Relaxed crystal structures

Hf5B6 (Cmmm), relaxed in r2SCAN:
{"group": "Cmmm", "cell": {"a": 3.194, "b": 23.787, "c": 3.496}, "sites": [["Hf", "2a", 0, 0, 0], ["Hf", "4i", 0, 0.3874, 0], ["Hf", "4j", 0, 0.1949, 0.5], ["B", "4i", 0, 0.2712, 0], ["B", "4j", 0, 0.0788, 0.5], ["B", "4j", 0, 0.4616, 0.5]]}

Hf3Ta2B6 (Cmmm), relaxed in r2SCAN:
{"group": "Cmmm", "cell": {"a": 3.158, "b": 23.351, "c": 3.407}, "sites": [["Hf", "2a", 0, 0, 0], ["Hf", "4i", 0, 0.3845, 0], ["Ta", "4j", 0, 0.1961, 0.5], ["B", "4i", 0, 0.2719, 0], ["B", "4j", 0, 0.0799, 0.5], ["B", "4j", 0, 0.4607, 0.5]]}
